Relaxed structures: R-3c InF3(10-14) on P43212 ZnP2(001)

2 cells of InF3(10-14) on 3 of ZnP2(001), with [1-210] along [100]; the film is strained by −0.9% and −1.5% in the plane and +1.1% along its normal. The learned potential PET-MAD placed the film on the substrate, for up to three pairs of terminations. DFT then relaxed up to 6 Å on each side of the interface, with the rest of the substrate held and the rest of the film rigid, and the same atoms of each slab alone.

The interface (84 F, 28 In, 48 P and 24 Zn atoms), relaxed in r2SCAN+rVV10:
184
Lattice="5.0366 0 0 0 15.1099 0 0 0 51.2" pbc="T T F"
P 3.63 1.012 6.841
P 3.63 6.048 6.841
P 3.63 11.085 6.841
Zn 2.032 4.403 7.249
Zn 2.032 9.44 7.249
Zn 2.032 14.476 7.249
P 0.034 0.035 8.236
P 2.632 2.392 8.191
P 0.034 5.072 8.236
P 2.632 7.429 8.191
P 0.034 10.109 8.236
P 2.632 12.465 8.191
P 0.971 1.59 9.434
P 0.971 6.626 9.434
P 0.971 11.663 9.434
Zn 4.339 3.268 9.581
Zn 4.339 8.305 9.581
Zn 4.339 13.342 9.581
Zn 1.743 0.682 11.433
Zn 1.743 5.718 11.433
Zn 1.743 10.755 11.433
P 3.431 4.037 11.587
P 3.431 9.074 11.587
P 3.431 14.111 11.587
P 2.56 2.422 12.816
P 4.995 4.94 12.781
P 2.56 7.459 12.816
P 4.995 9.977 12.781
P 2.56 12.495 12.816
P 4.995 15.014 12.781
P 4.124 1.519 14.01
P 4.124 6.556 14.01
P 4.124 11.592 14.01
Zn 0.775 3.2 14.164
Zn 0.775 8.237 14.164
Zn 0.775 13.273 14.164
Zn 3.2 0.775 16.025
Zn 3.2 5.812 16.025
Zn 3.2 10.848 16.025
P 1.519 4.124 16.179
P 1.519 9.161 16.179
P 1.519 14.197 16.179
P 2.422 2.56 17.373
P 4.94 4.995 17.408
P 2.422 7.597 17.373
P 4.94 10.032 17.408
P 2.422 12.633 17.373
P 4.94 15.068 17.408
P 4.054 3.415 18.593
P 4.034 8.462 18.597
P 4.013 13.519 18.637
Zn 0.683 6.798 18.73
Zn 0.666 11.836 18.742
Zn 0.705 1.715 18.805
Zn 3.302 4.364 20.567
Zn 3.266 9.372 20.592
P 1.663 6.11 20.709
P 1.602 11.079 20.745
Zn 3.251 14.404 20.71
P 1.566 1.016 20.908
P 0.086 5.178 21.832
P 0.044 10.118 21.869
P 2.515 2.707 22.038
P 2.483 7.68 22.038
P 5.008 0.087 22.081
P 2.393 12.642 22.104
P 1.043 3.813 23.227
Zn 4.302 6.874 23.243
P 0.877 8.588 23.177
Zn 4.139 11.647 23.349
P 0.737 13.445 23.269
Zn 4.408 2.069 23.403
F 0.913 1.072 24.425
F 3.455 10.322 24.643
F 4.714 6.024 24.935
F 3.489 2.47 25.088
F 2.361 7.201 25.411
In 1.783 9.295 25.508
F 0.965 11.254 25.492
In 1.53 5.287 25.608
In 1.682 13.247 25.665
F 2.819 14.961 25.939
In 1.862 1.727 26.071
F 0.75 3.454 26.225
F 0.133 8.625 26.644
F 3.345 12.402 26.619
F 3.181 4.685 26.753
F 0.227 0.741 26.928
F 2.651 9.519 27.374
F 0.759 5.839 27.493
F 0.815 13.294 27.523
F 2.631 2.067 27.914
In 4.224 5.015 28.549
F 3.405 6.927 28.534
In 4.244 8.799 28.529
F 5.022 10.712 28.531
In 4.19 12.585 28.568
F 3.396 14.469 28.648
In 4.335 1.217 28.687
F 0.05 3.137 28.733
F 2.546 11.802 29.544
F 0.91 0.349 29.604
F 2.571 4.307 29.571
F 0.86 8.082 29.551
F 3.378 1.55 30.446
F 3.378 9.105 30.446
F 0.048 5.322 30.451
F 0.048 12.876 30.451
In 1.716 0.797 31.436
F 0.878 2.685 31.438
In 1.716 4.574 31.436
F 2.553 6.463 31.433
In 1.716 8.352 31.436
F 0.878 10.24 31.438
In 1.716 12.129 31.436
F 2.553 14.017 31.433
F 0.05 0.047 32.422
F 3.381 3.822 32.422
F 0.05 7.602 32.422
F 3.381 11.377 32.422
F 2.567 1.083 33.316
F 0.859 4.866 33.312
F 2.567 8.638 33.316
F 0.859 12.421 33.312
In 4.234 0.335 34.301
F 0.035 2.224 34.298
In 4.234 4.113 34.302
F 3.396 6.001 34.304
In 4.234 7.89 34.301
F 0.035 9.779 34.298
In 4.234 11.668 34.302
F 3.396 13.556 34.304
F 2.568 3.363 35.287
F 0.863 7.138 35.287
F 2.568 10.918 35.287
F 0.863 14.693 35.287
F 3.378 0.628 36.178
F 0.048 4.399 36.182
F 3.378 8.183 36.178
F 0.048 11.954 36.182
F 0.878 1.763 37.17
In 1.716 3.651 37.167
F 2.553 5.54 37.164
In 1.716 7.43 37.167
F 0.878 9.318 37.17
In 1.716 11.207 37.167
F 2.553 13.095 37.164
In 1.716 14.984 37.167
F 3.381 2.899 38.153
F 0.05 6.68 38.153
F 3.381 10.454 38.153
F 0.05 14.235 38.153
F 2.55 0.192 39.05
F 0.879 3.978 39.046
F 2.55 7.747 39.05
F 0.879 11.533 39.046
F 0.032 1.314 39.999
In 4.265 3.222 40.016
F 3.395 5.092 40.009
In 4.205 6.996 40.019
F 0.032 8.869 39.999
In 4.265 10.777 40.016
F 3.395 12.647 40.009
In 4.205 14.551 40.019
F 2.634 2.395 40.977
F 0.787 6.156 40.989
F 2.634 9.95 40.977
F 0.787 13.711 40.989
F 0.096 3.479 41.924
F 3.318 7.252 41.919
F 0.096 11.034 41.924
F 3.318 14.807 41.919
F 0.814 0.86 42.724
F 0.814 8.415 42.724
In 1.779 2.718 42.842
F 2.574 4.634 42.778
In 1.779 10.273 42.842
F 2.574 12.189 42.778
In 1.638 6.513 42.856
In 1.638 14.067 42.856
F 2.826 1.954 44.288
F 0.57 5.826 44.321
F 2.826 9.509 44.288
F 0.57 13.38 44.321

The strained slab of R-3c InF3(10-14) alone (84 F and 28 In atoms), relaxed in r2SCAN+rVV10:
112
Lattice="5.0366 0 0 0 15.1099 0 0 0 33.6" pbc="T T F"
F 0.35 5.752 6.744
F 2.906 9.735 6.822
F 0.332 13.713 6.943
F 2.426 3.285 7.221
F 2.405 0.011 8.116
In 1.553 5.222 8.164
F 2.344 7.185 8.248
In 1.754 9.173 8.27
F 0.987 11.144 8.335
In 1.584 13.13 8.3
In 1.623 1.873 8.417
F 0.38 3.481 8.681
F 0.008 8.596 9.204
F 3.336 12.51 9.187
F 0.019 0.876 9.278
F 3.112 4.667 9.384
F 0.669 5.825 10.013
F 2.578 9.568 10.136
F 2.569 2.025 10.223
F 0.799 13.398 10.195
In 4.182 5.035 11.128
In 4.22 8.807 11.132
F 4.995 10.73 11.126
In 4.165 12.608 11.136
F 3.35 14.505 11.148
In 4.237 1.258 11.176
F 3.365 6.942 11.169
F 5.036 3.143 11.28
F 0.843 0.465 12.133
F 2.535 4.285 12.144
F 0.838 8.074 12.119
F 2.514 11.85 12.114
F 3.338 1.585 13.008
F 0.008 5.356 13.012
F 3.338 9.14 13.008
F 0.008 12.911 13.012
In 1.676 0.832 13.998
F 0.838 2.72 14
In 1.676 4.609 13.997
F 2.513 6.497 13.994
In 1.676 8.386 13.998
F 0.838 10.275 14
In 1.676 12.164 13.997
F 2.513 14.052 13.994
F 0.01 0.082 14.983
F 3.341 3.856 14.983
F 0.01 7.637 14.983
F 3.341 11.411 14.983
F 2.527 1.118 15.878
F 0.819 4.901 15.874
F 2.527 8.673 15.878
F 0.819 12.456 15.874
In 4.194 0.37 16.863
F 5.032 2.259 16.86
In 4.194 4.148 16.863
F 3.356 6.036 16.866
In 4.194 7.925 16.863
F 5.032 9.814 16.86
In 4.194 11.703 16.863
F 3.356 13.591 16.866
F 2.528 3.398 17.849
F 0.823 7.173 17.849
F 2.528 10.953 17.849
F 0.823 14.728 17.849
F 3.338 0.663 18.739
F 0.008 4.434 18.744
F 3.338 8.217 18.739
F 0.008 11.989 18.744
F 0.838 1.798 19.731
In 1.676 3.686 19.729
F 2.513 5.575 19.726
In 1.676 7.464 19.729
F 0.838 9.352 19.731
In 1.676 11.241 19.729
F 2.513 13.13 19.726
In 1.676 15.019 19.729
F 3.341 2.934 20.715
F 0.01 6.715 20.715
F 3.341 10.489 20.715
F 0.01 14.27 20.715
F 2.51 0.226 21.611
F 0.839 4.013 21.607
F 2.51 7.781 21.611
F 0.839 11.568 21.607
F 5.029 1.349 22.561
In 4.225 3.257 22.578
F 3.355 5.127 22.571
In 4.165 7.031 22.581
F 5.029 8.904 22.561
In 4.225 10.812 22.578
F 3.355 12.682 22.571
In 4.165 14.586 22.581
F 2.594 2.43 23.539
F 2.594 9.985 23.539
F 0.747 6.191 23.551
F 0.747 13.746 23.551
F 0.056 3.514 24.486
F 3.278 7.287 24.481
F 0.056 11.069 24.486
F 3.278 14.842 24.481
F 0.774 0.895 25.285
F 2.534 4.669 25.339
F 0.774 8.45 25.285
F 2.534 12.224 25.339
In 1.739 2.753 25.404
In 1.598 6.547 25.418
In 1.739 10.308 25.404
In 1.598 14.102 25.418
F 2.786 1.989 26.849
F 2.786 9.544 26.849
F 0.53 5.86 26.883
F 0.53 13.415 26.883
